Relaxed point defects in CdZn2Se3 (Cc)

Each is one defect in a periodic cell, named by the atoms that it adds and removes. Nearby atoms may have rearranged, and its site needn't be the most stable one. Unless it was free, the lattice is the bulk crystal's, which may come from another functional.

Na in place of one Zn atom (Cd8NaSe24Zn15, charge +1), relaxed in r2SCAN+rVV10:
48
Lattice="-5.8611 6.1578 6.666 -5.8611 -6.1578 6.666 8.3063 6.1578 6.6788" pbc="T T T"
Se -0.902 1.663 2.615
Cd -1.237 -0.923 3.26
Se -4.718 1.006 5.72
Se -4.582 -2.998 5.86
Se -1.064 -1.173 5.884
Se -0.997 3.237 5.93
Se 2.489 4.943 5.932
Se -4.563 5.059 6.073
Cd -2.235 1.078 6.62
Zn -5.791 2.99 6.637
Zn 4.788 5.024 6.65
Zn -5.767 -0.983 6.667
Cd -5.937 -5.057 6.812
Zn 1.23 3.065 6.772
Zn -2.145 5.133 6.838
Se -2.197 -3.21 9.088
Se -5.9 -0.949 9.056
Se -5.731 3.124 9.105
Se 4.606 4.943 9.094
Se -2.318 1.123 9.243
Se 1.378 2.824 9.193
Se -2.351 5.136 9.234
Se 1.339 7.285 9.238
Zn -0.025 0.972 9.893
Zn -6.772 1.117 9.923
Cd -3.513 -1.096 9.988
Zn -3.46 3.097 10.036
Cd 0.211 5.026 10
Zn 3.627 6.97 9.972
Zn 0.089 9.208 10.043
Zn 3.657 2.974 10.104
Zn -2.963 7.191 10.229
Na -8.084 -1.582 10.544
Se 0.019 0.825 12.326
Se -7.056 0.977 12.407
Se -3.3 3.159 12.482
Se -3.598 7.163 12.502
Se 0.201 9.269 12.479
Se 0.201 4.918 12.619
Zn -0.969 2.863 13.184
Zn -4.603 5.053 13.237
Cd -4.577 1.004 13.277
Zn -8.117 2.986 13.259
Cd -1.066 7.099 13.337
Se -0.713 2.5 15.649
Se -4.816 5.068 15.7
Se -0.916 7.209 15.966
Cd -2.702 5.609 16.965

Na in place of one Zn atom (Cd16NaSe48Zn31, charge -1), relaxed in r2SCAN+rVV10:
96
Lattice="4.6385 0 -13.3384 -14.1674 0 -0.0128 -7.0837 12.3156 -0.0064" pbc="T T T"
Cd -9.517 1.053 -13.316
Cd -2.452 1.08 -13.343
Zn -6.012 3.018 -13.308
Zn -2.467 5.136 -13.334
Zn -9.506 5.184 -13.349
Cd -13.06 7.201 -13.349
Cd -6.002 7.233 -13.328
Zn -9.527 9.212 -13.327
Zn -2.45 9.163 -13.312
Zn -13.087 11.28 -13.331
Zn -5.979 11.31 -13.333
Se 0.923 2.904 -10.997
Se -9.555 5.289 -10.962
Se -5.917 2.928 -10.855
Se -2.595 5.165 -10.888
Se -2.359 9.068 -10.866
Se -9.426 9.152 -10.878
Se -13.193 11.271 -10.893
Se -6.083 11.316 -10.889
Se -9.434 1.1 -10.741
Se -2.481 1.129 -10.724
Se -13.003 7.304 -10.726
Se -5.929 7.331 -10.713
Zn -7.174 0.986 -10.007
Zn -0.161 0.997 -10.041
Zn -3.63 3.141 -9.997
Cd -7.164 5.096 -10.01
Cd -0.101 5.082 -10.043
Zn -10.652 7.205 -10.043
Zn -3.625 7.187 -9.996
Zn -14.244 9.265 -10.003
Zn -7.137 9.311 -9.999
Cd -10.745 11.227 -10
Cd -3.576 11.26 -10.036
Na -10.86 3.217 -9.906
Se -0.155 0.999 -7.57
Se -10.789 7.162 -7.569
Se -7.238 1.005 -7.541
Se -3.494 3.229 -7.539
Se -3.691 7.164 -7.548
Se -14.138 9.38 -7.543
Se -7.049 9.37 -7.537
Se -14.128 4.997 -7.417
Se -7.069 4.989 -7.379
Se -17.716 11.161 -7.408
Se -10.618 11.158 -7.382
Se -10.555 3.233 -7.267
Cd -11.847 1.074 -6.65
Cd -4.756 1.073 -6.694
Zn -1.192 3.024 -6.678
Zn -4.755 5.139 -6.672
Cd -15.367 7.203 -6.703
Cd -8.311 7.209 -6.693
Zn -11.84 9.17 -6.68
Zn -4.752 9.185 -6.667
Zn -15.399 11.3 -6.677
Zn -8.291 11.299 -6.68
Zn -8.275 3.013 -6.574
Zn -11.823 5.143 -6.591
Se -1.118 2.939 -4.216
Se -11.972 5.193 -4.154
Se -4.85 5.155 -4.22
Se -11.753 9.115 -4.221
Se -4.672 9.083 -4.206
Se -15.494 11.315 -4.219
Se -8.405 11.303 -4.228
Se -4.682 1.17 -4.068
Se -8.194 2.93 -4.135
Se -15.329 7.326 -4.077
Se -8.247 7.311 -4.061
Se -11.804 1.136 -4.015
Cd -13.004 11.269 -3.361
Zn -9.48 1.016 -3.306
Zn -2.365 1.023 -3.331
Zn -13.003 3.14 -3.312
Zn -5.908 3.142 -3.331
Cd -9.475 5.088 -3.337
Cd -2.366 5.091 -3.336
Zn -13.017 7.226 -3.325
Zn -5.927 7.173 -3.327
Zn -16.551 9.297 -3.33
Zn -9.465 9.294 -3.325
Cd -5.934 11.222 -3.331
Se -9.583 0.998 -0.859
Se -2.465 1.007 -0.897
Se -12.932 3.227 -0.866
Se -5.874 3.229 -0.905
Se -13.105 7.218 -0.904
Se -6.022 7.153 -0.878
Se -16.46 9.373 -0.873
Se -9.377 9.378 -0.869
Se -16.481 4.986 -0.738
Se -9.428 5.003 -0.712
Se -20.036 11.13 -0.733
Se -12.938 11.182 -0.739
Zn -3.596 3.008 -0.044

Ag in place of one Zn atom (AgCd8Se24Zn15, charge -1), relaxed in r2SCAN+rVV10:
48
Lattice="-5.8611 6.1578 6.666 -5.8611 -6.1578 6.666 8.3063 6.1578 6.6788" pbc="T T T"
Se 0.121 1.081 2.582
Cd -1.137 -1.049 3.305
Se -4.789 1.027 5.745
Se -4.617 -2.926 5.822
Se -1.121 -1.153 5.944
Se -4.609 4.985 5.904
Se -1.035 3.229 5.975
Se 2.449 4.995 5.959
Cd -5.824 -5.121 6.661
Zn -5.855 -0.974 6.667
Cd -2.314 1.083 6.677
Zn -5.851 3.031 6.655
Zn -2.305 5.124 6.719
Zn 4.765 5.14 6.686
Zn 1.235 3.028 6.752
Se -5.896 -0.889 9.069
Se -5.781 2.953 9.11
Se 4.665 5.156 9.137
Se -2.236 -3.23 9.151
Se 1.366 2.919 9.202
Se -2.403 5.149 9.165
Se -2.249 1.162 9.315
Se 1.223 7.292 9.274
Ag -7.058 -2.985 10.045
Cd -3.479 -1.064 9.99
Zn -7 1.031 9.992
Zn 0.068 1.026 10.032
Zn -3.501 3.137 9.987
Cd 0.075 5.052 10.007
Zn -3.483 7.155 10.024
Zn 3.553 7.189 9.971
Zn 3.658 3.132 10.052
Se -3.441 3.225 12.439
Se -7.136 1.003 12.456
Se -0.022 0.999 12.472
Se -3.58 7.168 12.487
Se 0.149 9.378 12.475
Se 0.118 4.984 12.626
Cd -4.648 1.055 13.312
Zn -1.153 3.006 13.313
Zn -4.665 5.144 13.343
Cd -1.086 7.21 13.327
Zn -8.184 3.022 13.355
Se -1.144 2.909 15.715
Se -4.76 5.158 15.797
Se -1.025 7.308 15.953
Cd -2.247 5.067 16.617
Zn -5.807 3.136 16.681

Ag in place of one Zn atom (AgCd8Se24Zn15, charge +1), relaxed in r2SCAN+rVV10:
48
Lattice="-5.8611 6.1578 6.666 -5.8611 -6.1578 6.666 8.3063 6.1578 6.6788" pbc="T T T"
Se 0.06 1.158 2.611
Cd -1.15 -1.068 3.303
Zn -1.172 3.105 3.379
Se -4.56 -2.999 5.735
Se -4.753 1.091 5.742
Se -1.052 3.233 5.835
Se -1.109 -1.154 5.939
Se 2.46 4.997 5.933
Se -4.633 5.029 5.955
Cd -2.301 1.075 6.648
Ag -5.869 -1.011 6.713
Zn -5.829 3.041 6.659
Zn 1.241 3.032 6.685
Zn -2.316 5.138 6.679
Zn 4.793 5.131 6.651
Se -2.23 -3.219 9.134
Se -5.766 2.935 9.13
Se 1.328 2.932 9.145
Se 4.665 5.146 9.107
Se -2.401 5.155 9.146
Se -6.022 -1.001 9.259
Se -2.261 1.158 9.283
Se 1.293 7.306 9.315
Cd -3.483 -1.065 9.958
Zn 0.072 1.021 9.999
Zn -7.026 1.054 10.041
Zn -3.476 3.135 10.013
Zn 3.647 3.106 9.985
Cd 0.097 5.078 10.009
Zn -3.474 7.186 10.002
Zn 3.642 7.182 9.992
Se -7.099 1.002 12.491
Se -0.035 1.004 12.453
Se -3.426 3.211 12.474
Se -3.601 7.162 12.457
Se 0.166 9.374 12.471
Se 0.007 4.97 12.632
Cd 2.461 1.096 13.317
Zn -8.171 3.018 13.329
Zn -1.138 2.982 13.348
Zn -4.648 5.135 13.342
Cd -1.105 7.236 13.307
Cd -4.612 1.04 13.354
Se -1.004 2.936 15.801
Se -4.731 5.152 15.795
Se -1.02 7.294 15.929
Zn -5.789 3.137 16.681
Cd -2.235 5.088 16.673

Ag in place of one Zn atom (AgCd8Se24Zn15, charge +3), loosely relaxed in r2SCAN+rVV10:
48
Lattice="-5.8611 6.1578 6.666 -5.8611 -6.1578 6.666 8.3063 6.1578 6.6788" pbc="T T T"
Se 0.081 0.92 2.726
Zn -1.082 2.942 3.24
Cd -1.15 -1.264 3.401
Se -4.578 1.334 5.667
Se -1.031 3.329 5.656
Se -1.14 -1.195 6.023
Se 2.429 5.036 5.954
Se -4.67 5.121 5.967
Se -4.724 -2.672 6.559
Cd -2.136 1.148 6.627
Zn 1.209 3.044 6.595
Zn -2.348 5.116 6.633
Zn 4.765 5.16 6.657
Cd -5.904 -5.057 6.776
Zn -2.3 -3.1 6.976
Se -5.596 -1.558 8.605
Se -5.689 2.826 9.097
Se 1.186 2.927 9.066
Se -2.414 5.089 9.087
Se 4.701 5.168 9.141
Se -2.129 -3.332 9.35
Se -2.233 1.127 9.252
Se 1.339 7.31 9.299
Zn 3.497 3.159 9.448
Cd 0.074 5.132 9.941
Zn 3.671 7.229 9.932
Cd -3.336 -1.11 10.011
Zn 0.08 0.953 9.998
Zn -3.405 3.087 10.041
Zn -3.44 7.066 10.056
Zn 0.172 9.264 10.109
Zn -7.265 1.507 10.225
Se -0.027 1.001 12.446
Se -3.469 3.189 12.466
Se -0.192 4.951 12.538
Se -3.644 7.136 12.485
Se 0.146 9.372 12.544
Se -7.213 1.07 12.554
Ag 2.073 5.801 12.992
Cd -4.686 1.061 13.349
Zn -1.2 2.917 13.315
Cd -1.155 7.237 13.332
Zn 2.447 9.288 13.334
Zn -4.66 5.108 13.359
Se -0.94 2.962 15.746
Se -4.721 5.109 15.809
Se -1.118 7.29 15.999
Cd -2.262 4.998 16.702

Ag in place of one Zn atom (AgCd8Se24Zn15, atomic moments summing to 0.7 μB), relaxed in r2SCAN+rVV10:
48
Lattice="-5.8611 6.1578 6.666 -5.8611 -6.1578 6.666 8.3063 6.1578 6.6788" pbc="T T T"
Se 0.032 1.161 2.609
Cd -1.169 -1.07 3.308
Zn -1.189 3.12 3.387
Se -4.557 -3.02 5.736
Se -4.759 1.111 5.734
Se -1.074 3.225 5.841
Se -1.121 -1.157 5.94
Se -4.654 5.029 5.939
Se 2.444 4.987 5.939
Ag -5.861 -1.01 6.698
Cd -2.325 1.066 6.656
Zn 1.221 3.019 6.682
Zn -2.343 5.132 6.678
Zn 4.768 5.129 6.669
Se -2.245 -3.225 9.137
Se -5.794 2.931 9.125
Se 1.314 2.926 9.139
Se -2.427 5.151 9.136
Se 4.648 5.153 9.119
Se -6.025 -1.004 9.259
Se -2.278 1.156 9.286
Se 1.282 7.313 9.295
Cd -3.499 -1.07 9.97
Zn -7.041 1.038 10.049
Zn 0.052 1.018 10.004
Zn -3.507 3.135 10
Zn 3.631 3.103 9.996
Cd 0.075 5.082 9.98
Zn -3.505 7.178 9.993
Zn 3.627 7.206 9.998
Se -3.613 7.156 12.447
Se -7.113 0.991 12.493
Se -0.058 1.002 12.455
Se -3.45 3.214 12.459
Se 0.147 9.38 12.464
Se -0.004 4.981 12.599
Cd -4.628 1.037 13.338
Cd 2.438 1.094 13.319
Zn -8.18 3.008 13.334
Zn -1.159 3.007 13.322
Zn -4.668 5.136 13.343
Cd -1.118 7.232 13.292
Zn 2.453 9.202 13.333
Se -1.011 2.948 15.777
Se -4.744 5.152 15.794
Se -1.028 7.298 15.912
Zn -5.806 3.135 16.674
Cd -2.247 5.093 16.657

Ag in place of one Zn atom (AgCd8Se24Zn15, charge +2, atomic moments summing to 0.7 μB), loosely relaxed in r2SCAN+rVV10:
48
Lattice="-5.8611 6.1578 6.666 -5.8611 -6.1578 6.666 8.3063 6.1578 6.6788" pbc="T T T"
Se 0.072 0.915 2.723
Zn -1.081 2.943 3.244
Cd -1.156 -1.27 3.399
Se -4.557 1.346 5.673
Se -1.033 3.336 5.661
Se 2.435 5.034 5.944
Se -4.675 5.121 5.947
Se -1.143 -1.211 6.016
Se -4.725 -2.675 6.563
Cd -2.129 1.14 6.627
Zn 1.203 3.048 6.596
Zn -2.368 5.12 6.639
Zn 4.768 5.165 6.656
Cd -5.899 -5.061 6.782
Zn -2.308 -3.108 6.986
Se -5.586 -1.565 8.602
Se -5.687 2.822 9.097
Se 1.189 2.93 9.07
Se -2.422 5.093 9.087
Se 4.698 5.17 9.139
Se -2.228 1.128 9.25
Se 1.347 7.309 9.288
Zn 3.498 3.162 9.447
Cd 0.063 5.139 9.935
Cd -3.325 -1.118 9.998
Zn 0.074 0.954 10.011
Zn -3.408 3.087 10.044
Zn 3.67 7.239 9.952
Zn -3.458 7.063 10.076
Zn 0.175 9.259 10.109
Zn -7.269 1.509 10.226
Se -0.016 1.004 12.45
Se -3.466 3.192 12.468
Se -0.199 4.955 12.526
Se -3.641 7.139 12.505
Se 0.153 9.376 12.545
Se -7.21 1.066 12.553
Ag 2.07 5.815 12.975
Cd -4.683 1.06 13.339
Zn -1.199 2.923 13.32
Cd -1.151 7.239 13.323
Zn 2.451 9.287 13.332
Zn -4.67 5.106 13.366
Se -0.933 2.962 15.742
Se -4.722 5.111 15.812
Se -7.984 2.809 16.023
Se -1.117 7.295 15.993
Cd -2.265 4.996 16.689

Sn in place of one Se atom (Cd8Se23SnZn16, charge -2), relaxed in r2SCAN+rVV10:
48
Lattice="-5.8611 6.1578 6.666 -5.8611 -6.1578 6.666 8.3063 6.1578 6.6788" pbc="T T T"
Se 0.039 1.182 2.646
Cd -1.036 -1.071 3.31
Se -4.581 -2.946 5.722
Se -4.776 1.034 5.68
Se -1.112 3.158 5.898
Se -4.659 5.011 5.915
Se -1.121 -1.158 5.965
Se 2.511 4.983 6.025
Cd -5.812 -5.045 6.698
Zn -5.816 2.996 6.697
Zn 1.214 3.031 6.671
Zn -2.338 5.122 6.664
Zn 4.815 5.124 6.725
Zn -2.353 -3.106 6.78
Cd -2.379 1.018 6.769
Sn -5.956 -0.98 9.069
Se -5.792 2.904 9.147
Se 1.322 2.973 9.13
Se -2.532 5.162 9.111
Se -2.149 -3.237 9.221
Se 4.747 5.163 9.162
Se 1.281 7.273 9.235
Se -2.172 1.174 9.372
Cd -0.04 5.092 9.867
Zn 3.604 7.184 9.938
Cd -3.516 -1.07 10.019
Zn 0.135 1.054 10.034
Zn -3.507 3.1 9.993
Zn 3.611 3.167 9.975
Zn -3.51 7.224 10.02
Zn 0.135 9.258 10.033
Zn -7.046 -2.959 10.061
Zn -7.09 0.971 10.068
Se -7.188 1.047 12.537
Se 0.004 0.999 12.487
Se -3.417 3.214 12.463
Se 0.094 4.976 12.46
Se -3.581 7.153 12.479
Se 0.189 9.36 12.493
Cd -4.661 1.024 13.254
Zn -1.094 3.038 13.308
Zn 2.451 5.145 13.282
Cd -1.051 7.168 13.304
Zn -4.667 5.129 13.357
Se -1.045 2.909 15.747
Se -4.717 5.152 15.813
Se -1.096 7.357 15.914
Cd -2.194 5.086 16.623

Sn in place of one Se atom (Cd8Se23SnZn16, charge +4), relaxed in r2SCAN+rVV10:
48
Lattice="-5.8611 6.1578 6.666 -5.8611 -6.1578 6.666 8.3063 6.1578 6.6788" pbc="T T T"
Se 0.099 1.143 2.638
Cd -1.234 -1.191 3.148
Sn -0.352 1.629 5.308
Se -4.926 1.052 5.737
Se -4.625 -2.872 5.897
Se -1.038 -1.042 5.853
Se -4.639 4.944 5.92
Se 2.384 5.055 5.971
Zn 4.729 5.19 6.688
Zn -2.597 5.621 6.868
Cd -2.819 0.552 7.032
Zn 1.934 3.041 7.061
Se -2.168 -3.122 9.123
Se -5.933 -0.917 9.128
Se -5.772 2.878 9.131
Se 4.611 5.151 9.127
Zn -7.071 -2.958 9.228
Se -2.398 5.153 9.174
Se 1.31 2.944 9.309
Se 1.298 7.368 9.321
Se -2.224 1.211 9.386
Zn -3.307 7.254 9.943
Cd -3.454 -1.047 10.041
Zn -7.122 1.044 9.995
Zn -3.537 3.163 10.009
Cd 0.112 5.177 9.983
Zn 3.607 7.152 9.991
Zn 0.096 0.974 10.071
Zn 3.612 3.18 10.135
Se -7.108 1.063 12.439
Se -3.438 3.21 12.439
Se -0.069 1.036 12.501
Se -3.576 7.148 12.455
Se 0.119 9.458 12.485
Se 0.049 4.985 12.601
Cd 2.448 1.036 13.089
Zn -1.187 3.032 13.322
Zn 2.337 5.196 13.328
Cd -4.665 1.118 13.412
Zn -8.22 2.995 13.371
Cd -0.86 7.253 13.393
Zn 2.371 9.203 13.4
Zn -4.584 5.035 13.46
Se -1.081 2.935 15.773
Se -4.715 5.166 15.837
Se -1.099 7.372 15.972
Cd -2.217 5.126 16.632
Zn -5.752 3.164 16.72

Sn in place of one Se atom (Cd8Se23SnZn16, charge +3, atomic moments summing to 0.5 μB), relaxed in r2SCAN+rVV10:
48
Lattice="-5.8611 6.1578 6.666 -5.8611 -6.1578 6.666 8.3063 6.1578 6.6788" pbc="T T T"
Se 0.014 1.144 2.722
Cd -1.231 -1.192 3.324
Sn -0.308 2.322 5.253
Se -4.793 1.046 5.767
Se -4.628 -2.933 5.901
Se -1.1 -1.315 5.935
Se 2.139 0.997 5.851
Se 2.486 5.097 5.897
Se -4.683 4.933 5.962
Cd -2.386 0.826 6.702
Zn 4.795 5.17 6.707
Zn -2.619 5.552 6.911
Zn 1.927 3.14 7.039
Se -5.904 -0.897 9.073
Se -5.8 2.88 9.149
Se 4.632 5.135 9.143
Se -2.214 -3.241 9.152
Zn -7.085 -2.904 9.21
Se -2.437 5.131 9.226
Se -2.228 1.201 9.259
Se 1.3 2.963 9.289
Se 1.308 7.354 9.305
Cd -3.401 -1.057 9.921
Zn -7.124 1.02 9.997
Zn 0.057 0.98 10.037
Zn -3.543 3.093 10.02
Cd 0.087 5.187 10
Zn 3.613 7.138 10.02
Zn -3.412 7.206 10.033
Zn 3.604 3.165 10.143
Se -7.105 0.929 12.444
Se -0.064 1.034 12.484
Se -3.42 3.221 12.451
Se 0.124 9.398 12.491
Se 0.085 5.02 12.618
Cd 2.424 1.034 13.187
Zn -1.158 3.05 13.303
Zn 2.424 5.203 13.283
Cd -4.645 1.102 13.382
Zn -8.195 2.918 13.372
Zn -4.705 5.011 13.437
Cd -0.998 7.238 13.386
Zn 2.38 9.129 13.409
Se -1.095 2.943 15.769
Se -4.751 5.14 15.845
Se -1.115 7.343 15.983
Zn -5.797 3.128 16.715
Cd -2.266 5.114 16.67

Sn in place of one Se atom (Cd8Se23SnZn16, charge +2), relaxed in r2SCAN+rVV10:
48
Lattice="-5.8611 6.1578 6.666 -5.8611 -6.1578 6.666 8.3063 6.1578 6.6788" pbc="T T T"
Se 0.078 0.929 2.494
Cd -1.174 -1.263 3.295
Zn -1.391 2.562 3.356
Sn -0.712 4.101 5.623
Se -4.673 0.994 5.82
Se -4.634 -3.023 5.869
Se -1.086 -1.041 5.904
Se -4.499 4.872 5.899
Se 2.354 4.99 5.925
Cd -1.958 1.441 6.074
Zn -5.842 2.947 6.689
Zn 4.764 5.088 6.745
Zn -2.372 -2.846 6.806
Zn -2.479 5.701 6.937
Zn 1.788 2.905 6.998
Se -2.255 1.208 8.91
Se -5.779 2.77 9.122
Se -2.296 -3.144 9.221
Se 4.616 5.109 9.165
Se 1.275 2.911 9.295
Se -2.464 5.182 9.251
Se 1.206 7.29 9.342
Se -6.192 -1.279 9.71
Cd -3.497 -0.905 9.867
Zn -0.065 0.919 9.907
Zn -3.475 3.033 9.94
Zn -7.125 1.002 10.116
Zn 3.623 3.093 10.091
Cd 0.018 5.098 10.069
Zn 3.508 7.114 10.057
Zn -3.523 7.247 10.052
Se -0.1 0.895 12.377
Se -3.355 3.166 12.402
Se -3.562 7.093 12.492
Se 0.176 9.389 12.488
Se -7.15 1.342 12.551
Se 0.117 4.963 12.714
Zn 2.463 5.129 12.922
Cd 2.406 0.903 13.203
Zn -1.086 2.909 13.308
Zn -4.648 5.025 13.334
Cd -1.028 7.231 13.328
Cd -4.648 1.126 13.409
Se -1.127 2.816 15.756
Se -4.737 5.1 15.773
Se -1.08 7.285 15.957
Cd -2.248 5.04 16.603
Zn -5.837 3.144 16.699

Sn in place of one Se atom (Cd8Se23SnZn16, charge +1, atomic moments summing to 0.6 μB), relaxed in r2SCAN+rVV10:
48
Lattice="-5.8611 6.1578 6.666 -5.8611 -6.1578 6.666 8.3063 6.1578 6.6788" pbc="T T T"
Se 0.068 0.954 2.539
Cd -1.118 -1.282 3.305
Zn -1.481 2.527 3.414
Sn -0.784 3.82 5.697
Se -4.594 -2.989 5.836
Se -4.756 0.991 5.787
Se -1.071 -1.089 5.915
Se -4.623 4.932 5.947
Se 2.584 5.127 5.933
Cd -2.099 1.316 6.088
Zn -5.867 2.96 6.71
Zn 4.868 5.167 6.734
Zn -2.334 -2.922 6.804
Zn 1.569 3.106 6.808
Zn -2.447 5.508 6.841
Se -2.245 1.207 8.915
Se -5.774 2.72 9.141
Se -2.295 -3.143 9.224
Se 1.326 2.94 9.21
Se 4.683 5.122 9.169
Se -2.477 5.181 9.222
Se 1.18 7.279 9.319
Se -6.152 -1.35 9.801
Cd -3.48 -0.902 9.943
Zn -0.017 0.979 9.875
Zn -3.465 3.046 9.939
Zn 3.642 3.099 10.041
Cd 0.009 5.06 10.045
Zn 3.485 7.098 10.006
Zn -3.509 7.236 10.072
Zn -7.083 0.917 10.169
Se -0.034 0.991 12.353
Se -3.386 3.205 12.402
Se -3.555 7.178 12.508
Se 0.182 9.395 12.488
Se -7.143 1.253 12.584
Se 0.098 4.993 12.704
Zn 2.439 5.105 12.942
Cd 2.419 1.003 13.257
Zn -1.12 2.946 13.281
Zn -4.624 5.11 13.322
Cd -4.626 1.098 13.372
Cd -1.052 7.266 13.364
Se -1.17 2.833 15.73
Se -4.738 5.116 15.769
Se -1.042 7.265 15.989
Zn -5.835 3.146 16.694
Cd -2.264 5.048 16.661

Sn in place of one Se atom (Cd16Se47SnZn32), relaxed in r2SCAN+rVV10:
96
Lattice="4.6385 0 -13.3384 -14.1674 0 -0.0128 -7.0837 12.3156 -0.0064" pbc="T T T"
Zn -5.994 3.041 -13.308
Zn -9.531 5.121 -13.292
Zn -2.465 5.148 -13.317
Zn -9.54 9.206 -13.309
Zn -13.094 11.301 -13.31
Se 1.031 2.93 -10.985
Se -5.921 2.929 -10.855
Se -2.568 5.146 -10.878
Se -9.441 9.086 -10.867
Se -2.347 9.05 -10.91
Se -13.212 11.305 -10.869
Se -6.089 11.3 -10.897
Se -9.481 1.147 -10.772
Se -9.712 5.049 -10.82
Se -2.427 1.125 -10.721
Se -13.012 7.306 -10.743
Se -5.973 7.284 -10.717
Cd -3.582 11.224 -10.097
Zn -7.181 1.02 -9.965
Zn -0.102 1.002 -10.025
Zn -10.953 2.971 -10.013
Zn -3.621 3.121 -9.999
Cd -7.203 5.064 -9.984
Cd -0.085 5.103 -9.984
Zn -10.693 7.155 -10.02
Zn -3.645 7.173 -10.02
Zn -14.238 9.271 -9.986
Zn -7.146 9.289 -9.986
Cd -10.729 11.216 -10.01
Se -0.074 1.042 -7.567
Se -3.767 7.123 -7.569
Se -10.751 7.367 -7.578
Se -7.187 0.972 -7.515
Se -3.464 3.239 -7.55
Sn -10.583 3.373 -7.485
Se -14.113 9.351 -7.534
Se -7.046 9.382 -7.536
Se -17.594 10.962 -7.487
Se -7.162 4.897 -7.352
Se -14.163 5.081 -7.381
Se -10.573 11.231 -7.393
Cd -11.694 0.827 -6.847
Cd -4.711 1.113 -6.667
Zn -1.161 3.067 -6.673
Zn -4.812 5.089 -6.687
Zn -11.824 5.411 -6.66
Cd -15.468 7.248 -6.682
Cd -8.281 7.195 -6.695
Zn -15.319 11.267 -6.654
Zn -8.253 11.333 -6.688
Zn -4.786 9.123 -6.635
Zn -11.836 9.307 -6.628
Zn -8.323 2.844 -6.409
Se -11.739 1.245 -4.203
Se -1.119 2.954 -4.217
Se -4.85 5.172 -4.234
Se -11.977 5.251 -4.194
Se -11.754 9.145 -4.181
Se -4.678 9.116 -4.192
Se -15.499 11.329 -4.213
Se -8.367 11.332 -4.238
Se -8.251 7.325 -4.071
Se -15.335 7.361 -4.059
Se -4.678 1.18 -4.047
Se -8.154 2.944 -4.018
Zn -13.001 3.191 -3.367
Cd -2.36 5.119 -3.363
Cd -5.871 11.335 -3.394
Zn -9.477 1.026 -3.298
Zn -2.357 1.025 -3.348
Zn -5.851 3.168 -3.279
Cd -9.495 5.116 -3.345
Zn -13.032 7.243 -3.285
Zn -5.938 7.181 -3.346
Zn -16.559 9.322 -3.306
Zn -9.447 9.322 -3.345
Cd -13.014 11.296 -3.335
Se -9.599 1.006 -0.857
Se -2.47 1.006 -0.901
Se -12.909 3.232 -0.899
Se -5.851 3.233 -0.851
Se -6.02 7.148 -0.9
Se -16.468 9.396 -0.854
Se -9.37 9.385 -0.882
Se -13.137 7.175 -0.838
Se -20.022 11.157 -0.782
Se -16.473 5.009 -0.75
Se -9.42 5.019 -0.712
Se -12.951 11.175 -0.717
Cd -14.148 1.065 -0.052
Zn -3.554 3.032 -0.077
Cd -7.102 1.076 -0.007
Cd -17.71 7.222 -0.025
Cd -10.64 7.245 -0.008
Zn -7.068 9.166 -0.029
Zn -10.624 11.304 -0.014

Sn in place of one Se atom (Cd16Se47SnZn32, charge -1, atomic moments summing to 0.6 μB), relaxed in r2SCAN+rVV10:
96
Lattice="4.6385 0 -13.3384 -14.1674 0 -0.0128 -7.0837 12.3156 -0.0064" pbc="T T T"
Cd -2.463 1.083 -13.341
Zn -6.003 3.046 -13.301
Zn -2.465 5.143 -13.317
Zn -9.524 5.152 -13.341
Cd -6.003 7.23 -13.326
Zn -9.543 9.213 -13.307
Zn -2.446 9.171 -13.313
Zn -13.096 11.303 -13.312
Zn -5.989 11.309 -13.341
Se 1.085 2.93 -10.966
Se -9.667 5.134 -10.909
Se -2.551 5.155 -10.875
Se -9.434 9.114 -10.867
Se -2.359 9.081 -10.865
Se -13.199 11.311 -10.873
Se -6.085 11.314 -10.89
Se -9.473 1.16 -10.782
Se -5.917 2.944 -10.848
Se -2.409 1.157 -10.722
Se -13.012 7.313 -10.738
Se -5.958 7.295 -10.706
Zn -7.188 1.028 -9.969
Zn -0.083 1.019 -9.992
Zn -10.847 3.09 -10.028
Zn -3.62 3.142 -9.984
Cd -7.213 5.073 -9.958
Cd -0.06 5.086 -9.981
Zn -10.684 7.173 -10.015
Zn -3.629 7.174 -10.001
Zn -14.232 9.284 -9.983
Zn -7.138 9.3 -9.979
Cd -10.714 11.251 -10.013
Cd -3.589 11.276 -10.028
Se -3.727 7.149 -7.558
Se -10.778 7.33 -7.572
Se -7.197 0.985 -7.528
Se -0.131 1.002 -7.545
Se -3.475 3.24 -7.535
Sn -10.587 3.33 -7.519
Se -14.126 9.388 -7.53
Se -7.057 9.366 -7.526
Se -14.189 5.071 -7.377
Se -17.665 11.017 -7.429
Se -10.596 11.216 -7.393
Se -7.074 4.951 -7.341
Cd -11.725 0.964 -6.79
Cd -4.731 1.102 -6.678
Zn -1.17 3.04 -6.68
Zn -4.761 5.133 -6.666
Zn -11.831 5.313 -6.653
Cd -8.309 7.18 -6.692
Cd -15.428 7.258 -6.685
Zn -15.376 11.304 -6.669
Zn -8.283 11.306 -6.68
Zn -4.784 9.129 -6.638
Zn -11.842 9.279 -6.647
Zn -8.316 2.939 -6.488
Se -1.112 2.938 -4.214
Se -11.993 5.236 -4.175
Se -4.843 5.159 -4.209
Se -11.753 9.135 -4.191
Se -4.677 9.086 -4.183
Se -15.5 11.324 -4.211
Se -8.396 11.303 -4.223
Se -11.78 1.161 -4.104
Se -4.685 1.173 -4.051
Se -8.165 2.925 -4.061
Se -8.251 7.306 -4.057
Se -15.33 7.352 -4.055
Zn -12.976 3.152 -3.363
Cd -9.504 5.085 -3.359
Cd -2.348 5.101 -3.369
Cd -5.911 11.269 -3.356
Zn -9.494 1.02 -3.297
Zn -2.361 1.022 -3.347
Zn -5.881 3.151 -3.284
Zn -13.02 7.239 -3.288
Zn -5.934 7.168 -3.324
Zn -16.555 9.315 -3.309
Zn -9.457 9.29 -3.317
Cd -13.015 11.283 -3.345
Se -2.47 1.007 -0.899
Se -12.915 3.236 -0.896
Se -5.846 3.233 -0.851
Se -13.124 7.205 -0.853
Se -6.03 7.157 -0.875
Se -16.473 9.392 -0.851
Se -9.377 9.379 -0.858
Se -9.595 1.012 -0.844
Se -16.482 5.01 -0.758
Se -9.418 5.016 -0.717
Se -20.033 11.136 -0.75
Se -12.953 11.182 -0.722
Cd -14.146 1.063 -0.045
Zn -3.556 3.03 -0.048
Cd -17.714 7.216 -0.016
